Relaxed structures: P4/nmm LaOBr(001) on R-3 Ba2BiSbO6(01-12)

2 cells of LaOBr(001) on 1 of Ba2BiSbO6(01-12), with [1-10] along [01-1-1]; the film is strained by +3.5% and +2.6% in the plane and −3.9% along its normal. The learned potential PET-MAD placed the film on the substrate, for up to three pairs of terminations. DFT then relaxed up to 6 Å on each side of the interface, with the rest of the substrate held and the rest of the film rigid, and the same atoms of each slab alone.

The interface (10 Ba, 5 Bi, 12 Br, 12 La, 42 O and 5 Sb atoms), relaxed in r2SCAN+rVV10:
86
Lattice="6.0145 0 0 0 6.0659 0 0 0 56" pbc="T T F"
O 3.022 2.835 6.536
Ba 5.654 2.922 6.716
O 1.27 4.339 8.349
Sb 2.796 3.008 8.428
Bi 5.813 6.025 8.443
O 4.297 4.401 8.489
O 1.352 1.627 8.686
O 4.296 1.657 8.793
O 2.744 3.295 10.416
Ba 2.797 6.058 10.455
Ba 5.823 3.034 10.555
O 5.887 5.795 10.584
O 4.312 1.25 12.449
O 1.102 1.538 12.42
Sb 5.859 0 12.637
Bi 2.852 3.033 12.637
O 1.392 4.816 12.825
O 4.602 4.528 12.854
O 5.863 0.288 14.614
Ba 2.887 0 14.766
Ba 5.876 3.033 14.779
O 2.9 2.745 14.931
O 1.357 4.283 16.72
O 4.161 4.571 16.691
Bi 5.911 0 16.908
Sb 2.904 3.033 16.908
O 1.647 1.495 17.125
O 4.451 1.783 17.096
O 2.907 3.321 18.885
Ba 2.92 0 19.05
Ba 5.946 3.033 19.037
O 5.959 5.778 19.201
O 4.415 1.25 20.99
O 1.205 1.538 20.961
Sb 5.963 0 21.178
Bi 2.955 3.033 21.178
O 4.706 4.528 21.396
O 1.496 4.816 21.367
O 6.007 0.24 23.247
Ba 6.006 3.04 23.25
Ba 2.972 0.011 23.365
O 2.865 2.805 23.388
O 4.422 4.438 25.015
O 1.478 4.414 25.164
O 4.482 1.702 25.273
Bi 5.958 0.05 25.381
O 1.464 1.687 25.45
Sb 2.958 3.056 25.374
Ba 5.858 3.148 27.057
O 3.187 3.203 27.271
Br 1.337 1.752 29.895
Br 4.539 4.865 29.89
La 4.441 1.789 31.419
La 1.421 4.83 31.423
O 2.932 0.276 32.534
O 2.932 3.308 32.527
O 5.939 0.276 32.576
O 5.939 3.308 32.56
La 1.429 1.794 33.682
La 4.435 4.824 33.68
Br 4.436 1.791 35.129
Br 1.428 4.824 35.129
Br 1.429 1.792 37.065
Br 4.436 4.825 37.065
La 4.435 1.793 38.522
La 1.427 4.826 38.522
O 2.929 0.276 39.654
O 5.938 0.276 39.655
O 2.931 3.309 39.655
O 5.936 3.309 39.654
La 1.428 1.795 40.788
La 4.435 4.828 40.788
Br 4.436 1.791 42.244
Br 1.428 4.824 42.244
Br 1.429 1.792 44.18
Br 4.436 4.825 44.18
La 4.434 1.795 45.635
La 1.427 4.828 45.635
O 2.936 0.281 46.77
O 5.943 0.276 46.773
O 2.936 3.309 46.773
O 5.943 3.314 46.77
La 1.433 1.799 47.903
La 4.441 4.832 47.903
Br 4.438 1.791 49.449
Br 1.431 4.824 49.449

The strained slab of P4/nmm LaOBr(001) alone (12 Br, 12 La and 12 O atoms), relaxed in r2SCAN+rVV10:
36
Lattice="6.0145 0 0 0 6.0659 0 0 0 33.6" pbc="T T F"
Br 1.429 1.78 7.006
Br 4.436 4.813 7.006
La 4.438 1.786 8.554
La 1.431 4.819 8.554
O 2.935 0.266 9.684
O 5.941 0.267 9.685
O 2.934 3.3 9.685
O 5.942 3.299 9.684
La 1.431 1.785 10.82
La 4.438 4.818 10.82
Br 4.437 1.78 12.274
Br 1.43 4.813 12.274
Br 1.43 1.782 14.21
Br 4.437 4.815 14.21
La 4.436 1.782 15.667
La 1.429 4.815 15.667
O 2.93 0.265 16.799
O 5.939 0.266 16.8
O 2.932 3.299 16.8
O 5.938 3.298 16.799
La 1.43 1.784 17.933
La 4.437 4.817 17.933
Br 4.437 1.78 19.389
Br 1.43 4.813 19.389
Br 1.43 1.782 21.325
Br 4.437 4.815 21.325
La 4.436 1.784 22.779
La 1.429 4.817 22.779
O 2.937 0.27 23.915
O 5.945 0.266 23.918
O 2.938 3.298 23.918
O 5.945 3.303 23.915
La 1.435 1.788 25.048
La 4.442 4.821 25.048
Br 4.44 1.78 26.594
Br 1.433 4.813 26.594

The interface (10 Ba, 5 Bi, 12 Br, 12 La, 42 O and 5 Sb atoms), relaxed in r2SCAN+rVV10:
86
Lattice="6.0145 0 0 0 6.0659 0 0 0 56" pbc="T T F"
O 2.839 2.668 6.542
Ba 2.831 0.134 6.717
Sb 2.83 3.022 8.423
O 1.449 4.496 8.399
O 4.176 4.534 8.402
Bi 5.836 6.042 8.444
O 4.206 1.537 8.75
O 1.477 1.519 8.75
Ba 5.83 3.008 10.433
O 2.843 3.269 10.418
O 5.852 5.77 10.584
Ba 2.814 6.026 10.564
O 4.312 1.25 12.449
O 1.102 1.538 12.42
Sb 5.859 0 12.637
Bi 2.852 3.033 12.637
O 1.392 4.816 12.825
O 4.602 4.528 12.854
O 5.863 0.288 14.614
Ba 2.887 0 14.766
Ba 5.876 3.033 14.779
O 2.9 2.745 14.931
O 1.357 4.283 16.72
O 4.161 4.571 16.691
Bi 5.911 0 16.908
Sb 2.904 3.033 16.908
O 1.647 1.495 17.125
O 4.451 1.783 17.096
O 2.907 3.321 18.885
Ba 2.92 0 19.05
Ba 5.946 3.033 19.037
O 5.959 5.778 19.201
O 4.415 1.25 20.99
O 1.205 1.538 20.962
Sb 5.963 0 21.179
Bi 2.955 3.033 21.179
O 4.706 4.528 21.396
O 1.496 4.816 21.367
Ba 2.988 0.041 23.24
O 5.977 0.273 23.246
O 2.945 2.821 23.388
Ba 5.995 3.062 23.384
O 4.334 4.557 25.045
O 1.595 4.537 25.068
Bi 5.979 0.025 25.375
O 1.627 1.55 25.415
O 4.356 1.581 25.38
Sb 2.979 3.056 25.379
Ba 2.97 5.97 27.06
O 2.997 3.408 27.263
Br 4.205 1.477 29.887
Br 1.121 4.716 29.851
La 1.157 1.557 31.404
La 4.17 4.606 31.399
O 2.663 0.05 32.539
O 2.663 3.085 32.505
O 5.671 3.086 32.511
O 5.672 0.05 32.556
La 4.166 1.569 33.66
La 1.161 4.599 33.663
Br 1.16 1.568 35.105
Br 4.167 4.601 35.105
Br 4.168 1.569 37.041
Br 1.16 4.602 37.041
La 1.159 1.57 38.498
La 4.166 4.603 38.498
O 2.662 0.053 39.631
O 5.668 0.053 39.63
O 2.661 3.086 39.63
O 5.67 3.086 39.631
La 4.167 1.572 40.764
La 1.16 4.605 40.764
Br 1.16 1.568 42.22
Br 4.167 4.601 42.22
Br 4.168 1.569 44.156
Br 1.16 4.602 44.156
La 1.159 1.572 45.611
La 4.166 4.605 45.611
O 2.668 0.053 46.749
O 5.675 0.058 46.747
O 2.668 3.091 46.747
O 5.675 3.086 46.749
La 4.172 1.576 47.879
La 1.165 4.609 47.879
Br 1.163 1.568 49.425
Br 4.17 4.601 49.425
